Relaxed structures from a DFT study of interstitial H in C (Fd-3m)

They can include metastable forms, forms that only their symmetry keeps from distorting, and reference structures, such as a clean host or a free molecule. Many lattices were held, and may come from another functional. Learned potentials proposed many of the starting structures, and made any amorphous part.

A supercell with the defect (216 C and 1 H atoms, charge -1), relaxed in r2SCAN:
217
Lattice="0 0 10.6793 0 -10.6793 0 10.6793 0 0" pbc="T T T"
C 0.444 -10.237 0.442
C 7.561 -10.237 0.441
C 9.346 -8.456 0.444
C 0.446 -6.678 0.446
C 7.566 -6.675 0.446
C 2.223 -4.899 0.441
C 5.784 -4.894 0.446
C 9.343 -4.898 0.441
C 0.441 -3.121 0.434
C 4.004 -3.114 0.444
C 7.561 -3.116 0.441
C 2.223 -1.336 0.442
C 5.782 -1.334 0.446
C 9.338 -1.339 0.434
C 4.005 -10.233 0.451
C 2.226 -8.455 0.451
C 5.787 -8.453 0.452
C 4.007 -6.673 0.452
C 10.229 -9.35 1.331
C 3.112 -9.347 1.342
C 6.673 -9.345 1.338
C 1.335 -7.57 1.34
C 4.895 -7.564 1.342
C 8.455 -7.568 1.335
C 3.114 -5.786 1.338
C 6.673 -5.786 1.335
C 10.233 -5.792 1.333
C 1.332 -4.02 1.32
C 4.891 -4.004 1.335
C 8.45 -4.009 1.331
C 3.109 -2.23 1.331
C 6.668 -2.226 1.333
C 10.226 -2.233 1.319
C 1.329 -0.451 1.329
C 4.889 -0.445 1.34
C 8.439 -0.447 1.32
C 2.219 -10.24 2.229
C 5.78 -10.234 2.23
C 9.318 -10.244 2.197
C 0.446 -8.465 2.23
C 4.003 -8.457 2.233
C 7.564 -8.456 2.226
C 2.225 -6.68 2.23
C 5.785 -6.675 2.228
C 9.344 -6.682 2.224
C 0.441 -4.906 2.218
C 4.004 -4.896 2.226
C 7.561 -4.898 2.223
C 2.216 -3.141 2.198
C 5.778 -3.115 2.225
C 9.337 -3.122 2.217
C 0.43 -1.35 2.2
C 3.994 -1.334 2.23
C 7.554 -1.339 2.218
C 1.331 -9.366 3.125
C 8.45 -9.35 3.11
C 4.89 -9.345 3.125
C 3.114 -7.57 3.125
C 6.676 -7.566 3.116
C 10.236 -7.573 3.116
C 1.334 -5.791 3.115
C 4.893 -5.784 3.116
C 8.452 -5.792 3.113
C 3.109 -4.008 3.11
C 6.667 -4.007 3.113
C 10.226 -4.02 3.106
C 1.328 -2.27 3.069
C 4.886 -2.223 3.117
C 8.439 -2.233 3.106
C 10.189 -0.452 3.068
C 3.093 -0.448 3.126
C 6.669 -0.446 3.115
C 0.393 -10.286 3.953
C 3.995 -10.23 4.026
C 7.562 -10.237 4.003
C 2.229 -8.465 4.026
C 9.35 -8.465 4.005
C 5.789 -8.45 4.01
C 0.447 -6.682 4.007
C 4.01 -6.671 4.01
C 7.566 -6.678 4.005
C 2.223 -4.898 4.003
C 5.782 -4.893 4.005
C 9.338 -4.906 4.001
C 0.43 -3.14 3.989
C 3.994 -3.109 4.005
C 7.554 -3.121 4.001
C 2.173 -1.386 3.954
C 9.32 -1.351 3.989
C 5.778 -1.333 4.007
C 1.107 -0.668 4.671
C 10.244 -9.366 4.89
C 3.167 -9.293 4.946
C 6.678 -9.343 4.897
C 1.341 -7.569 4.9
C 8.46 -7.57 4.894
C 4.922 -7.537 4.904
C 3.116 -5.782 4.897
C 6.678 -5.781 4.897
C 10.234 -5.791 4.893
C 1.329 -4.011 4.889
C 4.889 -3.999 4.894
C 8.439 -4.02 4.892
C 10.188 -2.271 4.888
C 3.093 -2.214 4.891
C 6.668 -2.225 4.893
C 8.448 -0.451 4.888
C 4.891 -0.439 4.901
H 1.78 0.001 5.34
C 0.393 -1.386 5.733
C 5.791 -10.228 5.79
C 9.349 -10.241 5.778
C 0.467 -8.465 5.788
C 7.571 -8.455 5.785
C 4.051 -8.408 5.791
C 2.231 -6.669 5.79
C 5.8 -6.659 5.786
C 9.35 -6.68 5.784
C 0.444 -4.898 5.782
C 4.005 -4.889 5.785
C 7.561 -4.899 5.782
C 2.219 -3.111 5.778
C 5.78 -3.11 5.785
C 9.318 -3.142 5.775
C 3.995 -1.314 5.788
C 7.562 -1.336 5.782
C 2.454 -10.01 6.008
C 1.387 -9.293 6.725
C 4.92 -9.329 6.69
C 8.461 -9.347 6.672
C 6.685 -7.558 6.678
C 10.245 -7.57 6.673
C 3.13 -7.54 6.69
C 1.337 -5.782 6.676
C 4.901 -5.774 6.678
C 8.457 -5.786 6.674
C 3.112 -3.998 6.672
C 6.673 -4.002 6.674
C 10.229 -4.009 6.669
C 1.331 -2.214 6.653
C 4.89 -2.214 6.674
C 8.45 -2.23 6.669
C 3.167 -0.393 6.726
C 6.678 -0.443 6.676
C 10.244 -0.449 6.653
C 0.467 -10.231 7.553
C 4.051 -10.227 7.611
C 7.571 -10.233 7.564
C 9.353 -8.457 7.562
C 2.232 -8.409 7.61
C 5.8 -8.446 7.572
C 0.451 -6.671 7.569
C 4.013 -6.659 7.572
C 7.572 -6.673 7.566
C 2.226 -4.889 7.564
C 5.787 -4.888 7.566
C 9.346 -4.896 7.563
C 0.446 -3.11 7.554
C 4.003 -3.106 7.562
C 7.564 -3.114 7.563
C 2.229 -1.314 7.554
C 5.789 -1.329 7.569
C 9.35 -1.334 7.554
C 10.245 -9.346 8.449
C 1.335 -3.999 8.449
C 3.114 -2.214 8.449
C 10.236 -2.223 8.446
C 1.341 -0.439 8.45
C 8.46 -0.445 8.449
C 3.13 -9.329 8.479
C 6.685 -9.341 8.461
C 4.902 -7.557 8.462
C 8.461 -7.565 8.454
C 1.344 -7.538 8.481
C 3.119 -5.774 8.461
C 6.678 -5.781 8.455
C 10.236 -5.784 8.453
C 4.895 -3.998 8.454
C 8.455 -4.005 8.451
C 6.676 -2.223 8.453
C 4.922 -0.436 8.482
C 9.35 -10.234 9.339
C 7.572 -8.453 9.346
C 0.451 -8.45 9.348
C 5.789 -6.671 9.348
C 9.348 -6.675 9.344
C 0.446 -4.893 9.341
C 4.007 -4.888 9.346
C 7.566 -4.894 9.343
C 2.225 -3.11 9.339
C 5.785 -3.111 9.344
C 9.344 -3.115 9.337
C 0.447 -1.333 9.337
C 4.01 -1.329 9.348
C 7.566 -1.334 9.341
C 2.231 -10.229 9.35
C 5.8 -10.233 9.359
C 4.013 -8.446 9.359
C 2.228 -6.66 9.359
C 1.337 -9.343 10.237
C 4.901 -9.341 10.245
C 8.457 -9.345 10.232
C 3.119 -7.558 10.245
C 6.678 -7.564 10.237
C 10.236 -7.566 10.235
C 1.337 -5.781 10.238
C 4.896 -5.781 10.237
C 8.455 -5.786 10.233
C 3.114 -4.002 10.233
C 6.673 -4.004 10.233
C 10.233 -4.007 10.227
C 1.334 -2.225 10.228
C 4.893 -2.223 10.235
C 8.452 -2.226 10.227
C 3.116 -0.443 10.237
C 6.678 -0.443 10.238
C 10.234 -0.446 10.228
